Relaxed surfaces of Bi2Pb3Te6 (C2/m)

Miller indices refer to the conventional cell with roughly a = 7.9 Å, b = 13.6 Å, c = 7.8 Å, beta = 109.5°. A slab's termination, or an adsorbate's site, needn't be the most stable one. Unless it was free, the lattice is the bulk crystal's, which may come from another functional.

A (10-1) slab (8 Bi, 12 Pb and 24 Te atoms), relaxed in r2SCAN:
44
Lattice="9.1418 0 0 0 13.6447 0 0 0 24.2115" pbc="T T F"
Te 7.017 0 6.988
Te 2.186 0 7.212
Te 2.299 4.498 7.19
Te 2.299 9.147 7.19
Te 6.919 4.51 7.313
Te 6.919 9.135 7.313
Pb 4.56 2.4 7.439
Pb 4.39 6.822 7.394
Pb 4.56 11.245 7.439
Bi 9.059 2.115 7.485
Bi 9.059 11.53 7.485
Pb 2.25 4.4 10.223
Pb 2.25 9.245 10.223
Bi 6.879 4.627 10.254
Bi 6.879 9.017 10.254
Pb 2.409 0 10.438
Te 9.045 2.233 10.414
Te 4.64 6.822 10.423
Te 9.045 11.412 10.414
Te 4.585 2.313 10.502
Te 9.003 6.822 10.521
Te 4.585 11.332 10.502
Te 2.3 0 13.69
Te 6.718 4.509 13.71
Te 6.718 9.135 13.71
Te 6.663 0 13.789
Te 2.259 4.589 13.798
Pb 8.895 6.822 13.774
Te 2.259 9.055 13.798
Bi 4.424 2.195 13.957
Pb 9.054 2.423 13.988
Pb 9.054 11.222 13.988
Bi 4.424 11.45 13.957
Bi 2.245 4.708 16.726
Bi 2.245 8.937 16.726
Pb 6.913 0 16.817
Pb 6.743 4.422 16.773
Pb 6.743 9.222 16.773
Te 4.385 2.313 16.899
Te 4.385 11.332 16.899
Te 9.004 2.325 17.021
Te 9.118 6.822 17
Te 9.004 11.32 17.021
Te 4.286 6.822 17.223

A (110) slab (4 Bi, 6 Pb and 12 Te atoms), relaxed in r2SCAN:
22
Lattice="7.8403 0 0 1.3033 7.784 0 0 0 26.5085" pbc="T T F"
Te 5.18 2.5 7.264
Pb 7.69 7.55 7.94
Te 1.416 4.483 8.372
Bi 2.844 1.911 8.961
Te 5.196 6.484 9.374
Pb 6.533 3.627 9.842
Te 7.836 0.613 10.462
Bi 2.459 5.547 11.039
Te 3.828 2.73 11.576
Pb 6.55 7.429 12.009
Te 7.918 4.693 12.719
Te 3.832 6.699 13.79
Pb 5.2 3.964 14.5
Te 6.619 0.878 14.932
Bi 1.451 5.846 15.47
Te 2.61 2.996 16.046
Pb 5.217 7.766 16.666
Te 6.554 4.909 17.134
Bi 7.603 1.698 17.547
Te 2.494 6.91 18.136
Pb 4.06 3.843 18.568
Te 5.267 1.108 19.245

A (11-1) slab (8 Bi, 12 Pb and 24 Te atoms), relaxed in r2SCAN:
44
Lattice="9.1418 0 0 4.4885 15.0831 0 0 0 26.0905" pbc="T T F"
Pb 11.329 13.513 7.494
Te 2.217 4.075 8.173
Te 6.913 4.108 8.229
Te 9.099 11.598 8.153
Te 4.516 11.703 8.259
Pb 4.536 2.299 9.211
Bi 9.192 2.326 9.268
Pb 11.35 9.771 9.297
Bi 6.776 9.451 9.494
Te 4.652 7.388 9.677
Te 8.978 7.543 10.125
Te 6.685 15.04 10.091
Te 11.395 14.99 10.095
Bi 6.695 5.503 10.82
Bi 4.531 13.105 10.922
Pb 2.311 5.307 10.977
Pb 9.037 12.85 10.972
Te 9.069 3.417 11.972
Te 4.587 3.463 12.035
Te 6.665 10.878 12.032
Te 11.378 10.964 12.098
Pb 2.18 1.307 12.98
Pb 9.123 8.975 13.111
Te 4.414 14.4 13.993
Te 6.717 6.818 14.056
Te 2.234 6.864 14.118
Te 9.127 14.486 14.059
Pb 8.993 4.974 15.114
Pb 6.755 12.514 15.119
Bi 11.261 12.26 15.168
Bi 4.608 4.778 15.27
Te 2.325 2.738 15.965
Te 9.107 10.324 16
Te 4.397 10.374 15.995
Te 6.652 2.894 16.413
Bi 4.527 0.83 16.596
Pb 9.096 0.511 16.793
Bi 11.254 7.956 16.823
Pb 6.767 7.982 16.879
Te 11.276 13.662 17.831
Te 4.39 6.174 17.861
Te 9.086 6.206 17.918
Te 6.693 13.766 17.937
Pb 4.463 11.851 18.596

A (20-1) slab (6 Bi, 9 Pb and 18 Te atoms), relaxed in r2SCAN with the first 14 atoms held:
33
Lattice="10.1647 0 0 1.0067 10.1147 0 0 0 26.097" pbc="T T F"
Te 0.354 0.321 11.13
Te 7.543 3.725 11.068
Te 4.453 7.137 11.068
Bi 7.618 0.627 12.082
Bi 1.379 7.519 12.082
Te 8.642 7.825 13.035
Te 4.543 1.009 13.097
Te 1.454 4.421 13.097
Pb 1.434 1.298 14.032
Pb 8.644 4.562 14.032
Pb 5.395 8.15 14.032
Te 8.489 1.588 14.967
Te 5.397 4.886 15.029
Te 2.421 8.29 14.967
Te 6.542 5.923 7.258
Bi 6.533 3.158 8.381
Bi 3.79 6.188 8.381
Te 3.66 3.314 8.879
Te 10.723 6.563 9.264
Te 7.593 10.02 9.264
Pb 7.736 7.004 10.115
Pb 3.703 0.104 10.349
Pb 0.47 3.675 10.349
Bi 5.427 1.932 16.245
Bi 2.46 5.209 16.245
Te 9.574 5.492 16.86
Te 6.413 8.983 16.86
Te 2.501 2.264 16.983
Pb 9.314 2.636 17.745
Pb 3.545 9.008 17.745
Pb 6.296 5.7 17.812
Te 6.446 2.755 18.862
Te 3.38 6.141 18.862
